Relaxed structures from a DFT study of Sc in place of Al paired with Sc in place of Al at the 180° domain wall on (10-10) in wurtzite AlN

They can include metastable forms and reference structures, such as a clean host or a free molecule. Learned potentials proposed many of the starting structures, and made any amorphous part.

The defect with the wall at one place (Al106N108Sc2), relaxed in r2SCAN+rVV10:
216
Lattice="9.9454 0 0 0 9.3111 0 -0.0006 1.5534 24.2525" pbc="T T T"
N 2.713 2.241 0.95
Al 4.632 2.241 0.956
N 7.684 2.241 0.956
Al 9.602 2.241 0.965
N 2.714 5.344 0.952
Al 4.633 5.344 0.959
N 7.682 5.345 0.96
Al 9.601 5.344 0.972
N 2.713 8.448 0.952
Al 4.633 8.448 0.959
N 7.683 8.448 0.96
Al 9.601 8.449 0.973
N 0.244 0.691 1.827
Al 2.13 0.69 1.81
N 5.215 0.69 1.821
Al 7.1 0.69 1.814
N 0.244 3.791 1.827
Al 2.13 3.792 1.81
N 5.215 3.792 1.821
Al 7.1 3.792 1.814
N 0.244 6.896 1.829
Al 2.13 6.896 1.811
N 5.214 6.896 1.823
Al 7.1 6.896 1.815
N 2.722 0.69 3.606
Al 4.617 0.69 3.614
N 7.694 0.69 3.609
Al 9.589 0.69 3.617
N 2.722 3.793 3.606
Al 4.616 3.792 3.614
N 7.694 3.792 3.609
Al 9.589 3.792 3.617
N 2.722 6.896 3.607
Al 4.616 6.896 3.615
N 7.694 6.896 3.611
Al 9.589 6.896 3.618
N 0.236 2.241 4.499
Al 2.131 2.241 4.491
N 5.208 2.241 4.498
Al 7.103 2.241 4.493
N 0.235 5.344 4.498
Al 2.13 5.344 4.491
N 5.208 5.344 4.498
Al 7.103 5.344 4.493
N 0.235 8.449 4.497
Al 2.13 8.449 4.49
N 5.208 8.449 4.497
Al 7.103 8.449 4.492
N 2.73 2.242 6.283
Al 4.615 2.242 6.294
N 7.701 2.242 6.285
Al 9.588 2.242 6.293
N 2.73 5.344 6.283
Al 4.615 5.344 6.294
N 7.701 5.344 6.285
Al 9.588 5.344 6.293
N 2.73 8.449 6.281
Al 4.615 8.449 6.293
N 7.701 8.449 6.284
Al 9.587 8.449 6.29
N 0.228 0.689 7.143
Al 2.147 0.689 7.143
Al 7.115 0.689 7.146
N 0.227 3.793 7.148
Al 2.145 3.793 7.146
Al 7.116 3.793 7.149
N 0.228 6.897 7.142
Al 2.147 6.897 7.143
Al 7.115 6.897 7.146
N 5.196 0.689 7.152
N 5.197 3.793 7.154
N 5.196 6.897 7.151
Al 0.323 0.689 9.013
N 2.243 0.689 9.019
Al 5.294 0.69 9.027
N 7.212 0.69 9.02
Al 0.322 3.793 9.021
N 2.242 3.793 9.023
Al 5.295 3.793 9.03
N 7.213 3.793 9.024
Al 0.323 6.898 9.013
N 2.243 6.898 9.019
Al 5.295 6.897 9.027
N 7.212 6.897 9.02
Al 2.825 2.24 9.88
N 4.711 2.241 9.894
Al 7.796 2.24 9.879
N 9.682 2.237 9.873
Al 2.825 5.347 9.88
N 4.711 5.346 9.893
Al 7.796 5.347 9.879
N 9.682 5.35 9.873
Al 2.826 8.449 9.879
N 4.711 8.449 9.892
Al 7.795 8.449 9.876
N 9.682 8.449 9.87
Al 0.337 2.232 11.658
N 2.232 2.238 11.677
Al 5.31 2.24 11.685
N 7.204 2.238 11.676
N 2.232 5.349 11.677
Al 5.31 5.348 11.685
N 7.204 5.35 11.676
Al 0.337 5.355 11.658
Al 0.342 8.449 11.652
N 2.236 8.449 11.676
Al 5.308 8.449 11.683
N 7.2 8.449 11.671
N 9.691 3.794 12.503
N 9.691 6.913 12.539
N 9.691 9.985 12.539
Al 2.819 3.794 12.564
N 4.714 3.794 12.569
Al 7.795 3.794 12.556
Al 2.82 6.899 12.572
N 4.716 6.899 12.576
Al 7.792 6.903 12.565
Al 2.82 10 12.572
N 4.716 9.999 12.576
Al 7.792 9.995 12.564
Al 0.333 3.794 14.277
N 7.186 3.794 14.344
Al 0.334 6.91 14.323
Al 0.333 9.989 14.323
N 2.24 3.794 14.364
Al 5.308 3.794 14.356
N 2.234 6.897 14.37
Al 5.309 6.908 14.366
N 7.199 6.915 14.357
N 2.234 10.003 14.37
Al 5.309 9.991 14.366
N 7.199 9.985 14.357
N 9.642 2.247 15.098
N 9.642 5.341 15.097
Al 7.768 2.241 15.224
Al 7.768 5.347 15.224
Al 2.853 2.243 15.258
N 4.748 2.24 15.262
Al 2.853 5.346 15.258
N 4.749 5.348 15.262
Al 2.815 8.45 15.274
N 4.711 8.45 15.276
Al 7.795 8.45 15.271
N 9.703 8.45 15.279
Sc 0.287 2.219 17.061
N 2.363 2.245 17.072
Al 5.323 2.233 17.066
N 7.246 2.231 17.057
N 2.362 5.344 17.072
Sc 0.286 5.369 17.061
Al 5.323 5.355 17.066
N 7.247 5.357 17.057
Al 0.338 8.449 17.095
N 2.242 8.45 17.077
Al 5.312 8.45 17.066
N 7.194 8.45 17.058
Al 2.894 3.794 17.985
N 4.79 3.794 17.984
Al 7.741 3.794 18.01
Al 2.859 6.906 17.983
N 4.752 6.905 17.983
Al 7.772 6.925 17.995
Al 2.859 9.994 17.984
N 4.752 9.994 17.983
Al 7.772 9.974 17.995
N 9.599 3.794 18.134
N 9.645 7.009 18.069
N 9.645 9.89 18.069
Al 0.34 3.794 19.846
N 2.246 3.794 19.77
Al 5.311 3.794 19.796
N 7.193 3.794 19.808
Al 0.333 6.92 19.821
N 2.239 6.901 19.772
Al 5.312 6.9 19.785
N 7.203 6.899 19.79
Al 0.333 9.98 19.821
N 2.238 9.999 19.772
Al 5.311 10 19.785
N 7.203 10 19.79
Al 2.826 2.239 20.669
N 4.718 2.239 20.675
Al 7.804 2.24 20.678
N 9.7 2.229 20.71
Al 2.826 5.349 20.669
N 4.718 5.349 20.675
Al 7.804 5.349 20.678
N 9.7 5.359 20.71
Al 2.828 8.45 20.672
N 4.72 8.45 20.676
Al 7.804 8.45 20.683
N 9.695 8.45 20.733
Al 0.344 2.237 22.498
N 2.23 2.242 22.463
Al 5.314 2.241 22.473
N 7.201 2.24 22.469
N 2.23 5.347 22.463
Al 5.314 5.347 22.473
N 7.201 5.348 22.469
Al 0.344 5.351 22.498
Al 0.345 8.45 22.508
N 2.232 8.45 22.466
Al 5.314 8.45 22.475
N 7.199 8.45 22.472
Al 2.815 3.794 23.327
N 4.732 3.794 23.332
Al 7.785 3.794 23.332
N 9.706 3.794 23.345
Al 2.816 6.898 23.33
N 4.732 6.898 23.335
Al 7.786 6.899 23.337
Al 2.816 10.002 23.33
N 4.732 10.002 23.335
Al 7.785 10.001 23.337
N 9.706 6.898 23.357
N 9.706 10.002 23.357

The defect with the wall at one place (Al106N108Sc2), relaxed in r2SCAN+rVV10:
216
Lattice="9.9454 0 0 0 9.3111 0 -0.0006 1.5534 24.2525" pbc="T T T"
N 2.729 2.241 0.927
Al 4.646 2.241 0.935
N 7.697 2.241 0.926
Al 9.617 2.242 0.92
N 2.729 5.344 0.928
Al 4.646 5.345 0.935
N 7.697 5.344 0.927
Al 9.617 5.344 0.921
N 2.727 8.448 0.931
Al 4.645 8.448 0.937
N 7.699 8.448 0.93
Al 9.619 8.448 0.929
N 0.258 0.694 1.78
Al 2.144 0.691 1.786
N 5.229 0.69 1.801
Al 7.116 0.691 1.788
N 0.258 3.793 1.777
Al 2.145 3.793 1.784
N 5.229 3.793 1.799
Al 7.114 3.793 1.786
N 0.259 6.892 1.78
Al 2.144 6.894 1.786
N 5.229 6.896 1.801
Al 7.116 6.895 1.788
N 2.737 0.694 3.584
Al 4.63 0.691 3.593
N 7.708 0.693 3.584
Al 9.603 0.699 3.565
N 2.74 3.793 3.578
Al 4.632 3.793 3.591
N 7.705 3.793 3.583
Al 9.598 3.793 3.56
N 2.737 6.893 3.584
Al 4.63 6.895 3.593
N 7.708 6.893 3.585
Al 9.603 6.887 3.565
N 0.249 2.257 4.446
N 0.249 5.329 4.446
N 0.249 8.449 4.41
Al 2.148 2.247 4.472
N 5.224 2.243 4.484
Al 7.12 2.243 4.479
Al 2.148 5.339 4.472
N 5.224 5.343 4.484
Al 7.12 5.343 4.479
Al 2.145 8.449 4.464
N 5.226 8.449 4.476
Al 7.121 8.449 4.471
Al 9.606 2.254 6.23
Al 9.606 5.333 6.231
Al 9.607 8.449 6.184
N 7.706 2.24 6.278
N 2.742 2.258 6.264
Al 4.631 2.252 6.273
N 2.741 5.328 6.264
Al 4.631 5.335 6.273
N 7.706 5.346 6.277
N 2.754 8.449 6.251
Al 4.632 8.449 6.263
N 7.699 8.449 6.271
N 0.298 0.685 7.005
N 0.298 6.902 7.005
Al 2.172 0.69 7.131
Al 2.172 6.896 7.131
N 5.191 0.692 7.17
Al 7.086 0.689 7.166
N 0.237 3.793 7.186
Al 2.145 3.793 7.178
N 5.229 3.793 7.183
Al 7.125 3.793 7.181
N 5.192 6.895 7.17
Al 7.087 6.898 7.166
N 2.694 0.701 8.964
Al 4.617 0.699 8.973
N 7.577 0.687 8.979
Sc 9.653 0.713 8.968
N 2.746 3.793 8.965
Al 4.628 3.793 8.973
N 7.697 3.793 8.985
Al 9.602 3.793 9.002
N 2.693 6.886 8.964
Al 4.617 6.888 8.973
N 7.577 6.9 8.979
Sc 9.653 6.873 8.968
N 5.187 2.249 9.89
Al 7.081 2.249 9.89
Al 2.168 2.269 9.902
Al 2.168 5.318 9.902
N 5.187 5.338 9.89
Al 7.081 5.338 9.89
Al 2.199 8.449 9.917
N 5.149 8.449 9.891
Al 7.046 8.449 9.892
N 0.294 2.352 9.976
N 0.295 5.234 9.976
N 0.341 8.449 10.041
N 2.737 2.243 11.697
Al 4.628 2.244 11.692
N 7.701 2.244 11.679
Al 9.606 2.264 11.727
N 2.737 5.344 11.697
Al 4.628 5.343 11.692
N 7.701 5.343 11.679
Al 9.606 5.323 11.728
N 2.747 8.449 11.715
Al 4.628 8.449 11.703
N 7.693 8.449 11.677
Al 9.599 8.449 11.752
N 0.244 3.793 12.64
Al 2.136 3.793 12.589
N 5.219 3.794 12.584
Al 7.111 3.793 12.579
N 0.239 6.884 12.617
Al 2.135 6.895 12.585
N 5.222 6.894 12.582
Al 7.113 6.894 12.575
N 0.239 10.014 12.617
Al 2.135 10.003 12.585
N 5.222 10.004 12.582
Al 7.113 10.004 12.575
N 2.74 3.794 14.379
Al 4.626 3.794 14.382
N 7.707 3.794 14.373
Al 9.594 3.794 14.415
N 2.738 6.895 14.376
Al 4.625 6.896 14.38
N 7.709 6.897 14.37
Al 9.596 6.892 14.405
N 2.738 10.003 14.376
Al 4.625 10.002 14.38
N 7.709 10.002 14.37
Al 9.596 10.006 14.405
Al 2.154 2.242 15.243
N 5.207 2.242 15.242
Al 7.124 2.241 15.237
Al 2.154 5.345 15.244
N 5.207 5.346 15.242
Al 7.124 5.346 15.237
Al 2.155 8.449 15.239
N 5.207 8.449 15.239
Al 7.125 8.449 15.234
N 0.234 2.242 15.264
N 0.233 5.346 15.264
N 0.234 8.449 15.252
Al 0.338 2.242 17.132
N 2.257 2.242 17.119
Al 5.307 2.242 17.118
N 7.226 2.242 17.112
Al 0.339 5.346 17.132
N 2.257 5.346 17.119
Al 5.307 5.346 17.118
N 7.226 5.346 17.112
Al 0.337 8.45 17.125
N 2.256 8.45 17.115
Al 5.307 8.449 17.116
N 7.227 8.45 17.109
Al 2.84 3.794 17.975
N 4.725 3.794 17.982
Al 7.809 3.794 17.971
N 9.696 3.794 17.989
Al 2.839 6.899 17.974
N 4.725 6.898 17.981
Al 7.81 6.898 17.97
N 9.696 6.899 17.987
Al 2.839 10.001 17.973
N 4.725 10.001 17.981
Al 7.81 10.001 17.97
N 9.696 10 17.987
Al 0.35 3.794 19.778
N 2.246 3.794 19.77
Al 5.323 3.794 19.774
N 7.218 3.794 19.767
Al 0.35 6.899 19.777
N 2.245 6.898 19.769
Al 5.323 6.898 19.774
N 7.218 6.898 19.766
Al 0.35 10.001 19.777
N 2.246 10.001 19.769
Al 5.323 10.001 19.774
N 7.218 10.001 19.766
Al 7.809 5.346 20.65
Al 2.837 2.242 20.653
N 4.732 2.242 20.658
Al 7.809 2.242 20.651
N 9.704 2.241 20.658
Al 2.837 5.346 20.652
N 4.732 5.346 20.657
N 9.704 5.346 20.657
Al 2.837 8.45 20.653
N 4.732 8.45 20.658
Al 7.809 8.45 20.651
N 9.704 8.45 20.658
N 2.238 2.242 22.445
N 7.21 2.241 22.442
N 2.239 5.346 22.444
N 7.209 5.346 22.441
N 2.238 8.45 22.445
N 7.21 8.451 22.442
Al 0.352 2.242 22.453
Al 5.324 2.242 22.454
Al 0.352 5.346 22.45
Al 5.324 5.346 22.453
Al 0.352 8.45 22.453
Al 5.324 8.45 22.454
Al 2.824 3.794 23.306
N 4.743 3.794 23.311
Al 7.793 3.794 23.303
N 9.711 3.795 23.302
Al 2.824 6.898 23.306
N 4.743 6.898 23.311
Al 7.793 6.898 23.303
N 9.711 6.898 23.302
Al 2.823 10.002 23.308
N 4.742 10.002 23.314
Al 7.794 10.002 23.306
N 9.712 10.002 23.308

The defect with the wall at one place (Al106N108Sc2), relaxed in r2SCAN+rVV10:
216
Lattice="9.9454 0 0 0 9.3111 0 -0.0006 1.5534 24.2525" pbc="T T T"
N 2.715 2.241 0.935
Al 4.634 2.241 0.94
N 7.687 2.241 0.937
Al 9.606 2.241 0.939
N 2.715 5.346 0.934
Al 4.634 5.346 0.939
N 7.686 5.346 0.935
Al 9.606 5.346 0.937
N 2.715 8.45 0.935
Al 4.634 8.45 0.94
N 7.687 8.45 0.937
Al 9.606 8.45 0.94
N 0.246 0.69 1.801
Al 2.132 0.69 1.793
N 5.218 0.69 1.804
Al 7.104 0.69 1.795
N 0.246 3.794 1.796
Al 2.132 3.794 1.79
N 5.218 3.794 1.802
Al 7.103 3.794 1.792
N 0.246 6.897 1.796
Al 2.132 6.897 1.791
N 5.218 6.897 1.802
Al 7.103 6.898 1.792
N 2.725 0.69 3.59
Al 4.62 0.69 3.597
N 7.698 0.69 3.592
Al 9.593 0.69 3.592
N 2.726 3.795 3.586
Al 4.62 3.794 3.594
N 7.697 3.794 3.588
Al 9.592 3.795 3.584
N 2.726 6.897 3.586
Al 4.62 6.897 3.594
N 7.697 6.897 3.588
Al 9.592 6.897 3.584
N 0.237 2.247 4.466
Al 2.132 2.244 4.47
N 5.213 2.244 4.479
Al 7.108 2.244 4.475
N 0.239 5.346 4.462
Al 2.134 5.346 4.47
N 5.211 5.346 4.479
Al 7.105 5.346 4.472
N 0.237 8.445 4.467
Al 2.132 8.447 4.47
N 5.213 8.448 4.48
Al 7.108 8.448 4.475
N 2.737 2.249 6.261
Al 4.619 2.247 6.273
N 7.703 2.244 6.273
Al 9.593 2.249 6.262
N 2.737 5.346 6.263
Al 4.619 5.346 6.274
N 7.702 5.346 6.265
Al 9.59 5.346 6.25
N 2.737 8.443 6.261
Al 4.619 8.445 6.273
N 7.703 8.447 6.273
Al 9.593 8.443 6.262
N 0.258 0.691 7.069
Al 2.167 0.691 7.116
N 5.186 0.69 7.132
Al 7.107 0.691 7.129
N 0.239 3.808 7.106
Al 2.155 3.797 7.128
N 5.195 3.796 7.141
Al 7.115 3.799 7.136
N 0.239 6.884 7.106
Al 2.155 6.895 7.128
N 5.195 6.896 7.141
Al 7.115 6.893 7.136
Al 0.309 0.691 8.924
N 2.243 0.691 9.005
Al 5.283 0.691 9.01
N 7.177 0.691 9.004
Al 0.31 3.809 8.973
N 2.235 3.793 9.015
Al 5.288 3.805 9.019
N 7.197 3.813 9.014
Al 0.311 6.884 8.973
N 2.235 6.899 9.015
Al 5.288 6.887 9.019
N 7.197 6.88 9.014
N 9.623 2.238 9.712
N 9.623 8.455 9.713
Al 7.761 2.244 9.842
Al 7.761 8.449 9.842
Al 2.845 2.242 9.872
N 4.73 2.246 9.888
Al 2.809 5.346 9.889
N 4.696 5.346 9.902
Al 7.79 5.346 9.894
N 9.687 5.346 9.905
N 4.73 8.446 9.888
Al 2.845 8.451 9.872
N 2.353 2.24 11.694
Sc 0.28 2.266 11.681
Al 5.318 2.252 11.693
N 7.239 2.254 11.682
Al 0.335 5.346 11.723
N 2.236 5.346 11.699
Al 5.306 5.346 11.694
N 7.186 5.346 11.685
Sc 0.28 8.427 11.681
Al 5.317 8.441 11.693
N 7.239 8.439 11.682
N 2.353 8.453 11.694
Al 2.849 3.802 12.605
N 4.744 3.801 12.605
Al 7.764 3.821 12.618
Al 2.849 6.891 12.605
N 4.744 6.891 12.605
Al 7.764 6.872 12.618
Al 2.883 10.002 12.606
N 4.782 10.002 12.606
Al 7.734 10.002 12.632
N 9.64 3.903 12.691
N 9.64 6.789 12.691
N 9.595 10.002 12.754
Al 0.33 3.816 14.442
N 2.233 3.797 14.395
Al 5.307 3.797 14.407
N 7.197 3.796 14.414
Al 0.33 6.877 14.442
N 2.233 6.896 14.395
Al 5.306 6.897 14.407
N 7.197 6.897 14.414
N 2.241 10.002 14.393
Al 5.306 10.002 14.417
N 7.187 10.002 14.43
Al 0.337 10.002 14.465
Al 2.818 2.246 15.297
N 4.712 2.246 15.298
Al 7.796 2.245 15.306
N 9.695 2.255 15.331
Al 2.82 5.346 15.3
N 4.714 5.347 15.299
Al 7.795 5.347 15.31
Al 2.818 8.447 15.297
N 4.712 8.447 15.298
Al 7.796 8.448 15.306
N 9.695 8.438 15.331
N 9.69 5.346 15.354
Al 0.336 2.248 17.113
N 2.233 2.244 17.09
Al 5.307 2.244 17.089
N 7.204 2.245 17.095
Al 0.337 5.347 17.123
N 2.235 5.347 17.094
Al 5.306 5.347 17.091
N 7.201 5.347 17.097
Al 0.336 8.445 17.113
N 2.233 8.45 17.091
Al 5.307 8.449 17.089
N 7.204 8.449 17.095
Al 2.824 3.795 17.985
N 4.719 3.795 17.983
Al 7.794 3.795 17.988
N 9.69 3.795 18.004
Al 2.825 6.899 17.985
N 4.719 6.899 17.983
Al 7.794 6.898 17.988
N 9.69 6.899 18.004
Al 2.824 10.002 17.982
N 4.719 10.002 17.98
Al 7.794 10.002 17.984
N 9.691 10.002 17.993
Al 0.336 3.794 19.787
N 2.234 3.795 19.775
Al 5.308 3.795 19.774
N 7.204 3.795 19.777
Al 0.336 6.899 19.787
N 2.234 6.899 19.775
Al 5.308 6.899 19.774
N 7.204 6.899 19.777
Al 0.335 10.002 19.781
N 2.233 10.002 19.772
Al 5.308 10.003 19.772
N 7.205 10.002 19.774
Al 2.827 2.243 20.659
N 4.72 2.243 20.663
Al 7.798 2.243 20.661
N 9.692 2.242 20.67
Al 2.827 5.347 20.66
N 4.72 5.347 20.663
Al 7.798 5.347 20.662
N 9.692 5.347 20.672
Al 2.827 8.451 20.659
N 4.72 8.451 20.663
Al 7.798 8.451 20.661
N 9.692 8.452 20.67
N 2.227 2.243 22.45
N 2.227 8.451 22.45
Al 0.34 2.243 22.463
Al 5.313 2.243 22.459
N 7.199 2.243 22.451
Al 0.34 5.347 22.464
N 2.227 5.347 22.451
Al 5.313 5.347 22.459
N 7.198 5.347 22.452
Al 0.34 8.452 22.463
Al 5.313 8.451 22.458
N 7.199 8.451 22.451
Al 2.812 3.795 23.313
N 4.731 3.795 23.317
Al 7.783 3.795 23.314
N 9.702 3.794 23.319
Al 2.812 6.899 23.312
N 4.731 6.899 23.316
Al 7.783 6.899 23.313
N 9.702 6.899 23.317
Al 2.812 10.003 23.313
N 4.731 10.003 23.317
Al 7.783 10.003 23.314
N 9.702 10.003 23.319

The defect with the wall at one place (Al106N108Sc2), relaxed in r2SCAN+rVV10:
216
Lattice="9.9454 0 0 0 9.3111 0 -0.0006 1.5534 24.2525" pbc="T T T"
N 2.717 2.242 0.935
Al 4.635 2.242 0.94
N 7.688 2.242 0.937
Al 9.607 2.241 0.937
N 2.717 5.346 0.934
Al 4.634 5.346 0.94
N 7.687 5.346 0.935
Al 9.607 5.346 0.934
N 2.717 8.45 0.935
Al 4.635 8.45 0.94
N 7.688 8.45 0.937
Al 9.607 8.45 0.937
N 0.248 0.69 1.797
Al 2.134 0.691 1.793
N 5.22 0.691 1.805
Al 7.106 0.691 1.795
N 0.249 3.795 1.791
Al 2.135 3.794 1.79
N 5.22 3.794 1.803
Al 7.105 3.794 1.792
N 0.249 6.897 1.791
Al 2.135 6.898 1.79
N 5.22 6.898 1.803
Al 7.105 6.898 1.792
N 2.73 0.691 3.589
Al 4.623 0.691 3.597
N 7.702 0.691 3.591
Al 9.597 0.691 3.587
N 2.731 3.795 3.584
Al 4.623 3.795 3.595
N 7.7 3.795 3.586
Al 9.595 3.796 3.577
N 2.731 6.898 3.584
Al 4.623 6.898 3.595
N 7.7 6.898 3.587
Al 9.595 6.897 3.577
N 0.245 2.249 4.457
Al 2.143 2.245 4.473
N 5.217 2.243 4.483
Al 7.114 2.244 4.478
N 0.245 5.346 4.454
Al 2.143 5.346 4.472
N 5.216 5.346 4.482
Al 7.111 5.346 4.475
N 0.245 8.444 4.457
Al 2.143 8.447 4.473
N 5.217 8.449 4.483
Al 7.114 8.448 4.478
Al 9.605 2.254 6.242
Al 9.598 5.346 6.235
Al 9.605 8.439 6.243
N 2.735 2.248 6.266
Al 4.631 2.244 6.275
N 7.706 2.247 6.269
N 2.738 5.346 6.263
Al 4.632 5.346 6.275
N 7.7 5.346 6.266
N 2.735 8.445 6.266
Al 4.631 8.449 6.275
N 7.706 8.446 6.269
N 0.253 0.691 7.081
Al 2.145 0.691 7.142
N 0.248 3.813 7.124
N 0.248 6.88 7.124
N 5.223 0.691 7.165
Al 7.113 0.691 7.151
Al 2.143 3.8 7.152
N 5.22 3.795 7.171
Al 7.112 3.797 7.159
Al 2.143 6.893 7.152
N 5.22 6.898 7.171
Al 7.112 6.896 7.159
N 2.765 0.691 8.931
N 7.714 0.691 8.946
Al 9.604 0.691 8.852
N 2.746 3.805 8.947
Al 9.603 3.814 8.911
N 2.746 6.888 8.947
Al 9.603 6.879 8.911
Al 4.644 0.691 8.966
Al 4.63 3.797 8.968
N 7.714 3.803 8.956
Al 4.63 6.896 8.968
N 7.713 6.891 8.956
N 0.27 2.238 9.651
N 0.269 8.456 9.652
Al 2.173 2.239 9.792
N 5.224 2.245 9.841
Al 7.138 2.245 9.822
N 0.232 5.347 9.845
Al 2.158 5.347 9.833
N 5.2 5.347 9.839
Al 7.121 5.347 9.839
N 5.224 8.448 9.841
Al 7.138 8.448 9.822
Al 2.173 8.454 9.792
N 2.305 2.242 11.675
Sc 0.183 2.268 11.695
Al 5.304 2.25 11.718
N 7.271 2.255 11.716
Al 0.329 5.346 11.748
N 2.251 5.346 11.717
Al 5.28 5.346 11.72
N 7.182 5.346 11.72
Sc 0.183 8.424 11.695
Al 5.304 8.443 11.718
N 7.271 8.438 11.716
N 2.305 8.451 11.675
Al 2.828 3.789 12.586
N 4.721 3.793 12.605
Al 7.762 3.834 12.633
Al 2.828 6.904 12.586
N 4.722 6.899 12.605
Al 7.762 6.859 12.633
Al 2.841 10.002 12.571
N 4.749 10.002 12.602
N 9.626 3.919 12.708
N 9.626 6.773 12.708
Al 7.729 10.002 12.659
N 9.575 10.002 12.787
N 2.224 3.795 14.389
Al 5.292 3.796 14.412
N 7.182 3.796 14.423
N 2.224 6.898 14.389
Al 5.292 6.898 14.412
N 7.182 6.897 14.422
N 2.233 10.002 14.384
Al 5.282 10.002 14.421
N 7.163 10.002 14.443
Al 0.324 3.817 14.452
Al 0.324 6.876 14.452
Al 0.333 10.002 14.48
Al 2.805 2.245 15.292
N 4.698 2.247 15.3
Al 7.783 2.246 15.313
N 9.683 2.256 15.339
Al 2.808 5.347 15.293
N 4.702 5.347 15.298
Al 7.785 5.347 15.318
Al 2.805 8.448 15.293
N 4.698 8.446 15.3
Al 7.783 8.448 15.313
N 9.683 8.437 15.339
N 9.68 5.346 15.363
Al 0.327 2.249 17.118
N 2.224 2.243 17.089
Al 5.297 2.244 17.091
N 7.194 2.245 17.101
Al 0.33 5.347 17.129
N 2.227 5.347 17.091
Al 5.296 5.347 17.092
N 7.191 5.347 17.103
Al 0.327 8.444 17.118
N 2.224 8.45 17.089
Al 5.297 8.449 17.091
N 7.194 8.448 17.101
Al 2.816 3.795 17.983
N 4.71 3.795 17.984
Al 7.786 3.796 17.993
N 9.682 3.795 18.009
Al 2.816 6.899 17.983
N 4.71 6.899 17.984
Al 7.786 6.898 17.993
N 9.682 6.898 18.009
Al 2.815 10.002 17.981
N 4.711 10.002 17.981
Al 7.786 10.002 17.988
N 9.683 10.002 17.996
Al 0.33 3.795 19.79
N 2.228 3.795 19.774
Al 5.301 3.795 19.775
N 7.198 3.795 19.781
Al 0.33 6.899 19.79
N 2.228 6.899 19.775
Al 5.301 6.899 19.775
N 7.198 6.899 19.781
Al 0.329 10.003 19.783
N 2.228 10.003 19.772
Al 5.302 10.003 19.773
N 7.199 10.003 19.777
Al 2.822 2.243 20.659
N 4.715 2.243 20.664
Al 7.793 2.243 20.663
N 9.687 2.242 20.672
Al 2.822 5.347 20.66
N 4.715 5.347 20.664
Al 7.793 5.347 20.664
N 9.688 5.347 20.674
Al 2.822 8.451 20.659
N 4.715 8.451 20.663
Al 7.793 8.451 20.663
N 9.687 8.452 20.672
Al 0.338 2.243 22.463
N 2.224 2.243 22.45
Al 5.31 2.243 22.459
N 7.196 2.243 22.453
Al 0.338 5.347 22.464
N 2.225 5.347 22.451
Al 5.31 5.347 22.459
N 7.195 5.347 22.453
Al 0.338 8.452 22.463
N 2.224 8.451 22.451
Al 5.31 8.451 22.459
N 7.195 8.452 22.453
Al 2.811 3.795 23.313
N 4.729 3.795 23.317
Al 7.781 3.795 23.314
N 9.7 3.795 23.317
Al 2.811 6.899 23.312
N 4.729 6.899 23.317
Al 7.781 6.899 23.313
N 9.7 6.9 23.316
Al 2.811 10.003 23.313
N 4.729 10.003 23.317
Al 7.781 10.003 23.314
N 9.7 10.003 23.318
